Relaxed structures: P63/mmc MoTe2(0001) on P-3m1 Ge2As2Te5(0001)

4 cells of MoTe2(0001) on 3 of Ge2As2Te5(0001), with [2-1-10] along [1-100]; the film is strained by +0.4% and +0.4% in the plane and −0.2% along its normal. The learned potential PET-MAD placed the film on the substrate, for up to three pairs of terminations. DFT then relaxed up to 6 Å on each side of the interface, with the rest of the substrate held and the rest of the film rigid, and the same atoms of each slab alone.

The strained slab of P63/mmc MoTe2(0001) alone (16 Mo and 32 Te atoms), relaxed in r2SCAN+rVV10:
48
Lattice="0 7.1205 0 -6.1665 -3.5602 0 0 0 38.4" pbc="T T F"
Te -5.246 -1.699 6.817
Te -2.163 0.082 6.816
Te -5.246 1.861 6.817
Te -2.163 3.642 6.817
Mo -4.221 0.082 8.601
Mo -1.138 1.862 8.602
Mo -4.221 3.642 8.601
Mo -1.139 5.423 8.601
Te -5.246 -1.699 10.39
Te -2.163 0.082 10.39
Te -5.247 1.862 10.39
Te -2.163 3.642 10.39
Te -4.223 0.089 13.871
Te -1.139 1.869 13.871
Te -4.223 3.649 13.871
Te -1.139 5.429 13.871
Mo -5.249 -1.692 15.662
Mo -2.166 0.088 15.662
Mo -5.249 1.868 15.662
Mo -2.166 3.648 15.662
Te -4.223 0.086 17.455
Te -1.14 1.866 17.455
Te -4.223 3.646 17.455
Te -1.14 5.426 17.455
Te -5.251 -1.69 20.976
Te -2.168 0.09 20.976
Te -5.251 1.87 20.976
Te -2.168 3.65 20.976
Mo -4.226 0.09 22.767
Mo -1.143 1.87 22.767
Mo -4.226 3.65 22.767
Mo -1.143 5.43 22.767
Te -5.251 -1.691 24.557
Te -2.168 0.089 24.557
Te -5.251 1.869 24.557
Te -2.168 3.649 24.557
Te -4.224 0.096 28.009
Te -1.141 1.876 28.009
Te -4.224 3.656 28.009
Te -1.141 5.436 28.009
Mo -5.252 -1.685 29.797
Mo -2.168 0.095 29.797
Mo -5.252 1.875 29.797
Mo -2.168 3.655 29.797
Te -4.223 0.093 31.584
Te -1.14 1.873 31.584
Te -4.223 3.653 31.584
Te -1.14 5.433 31.584
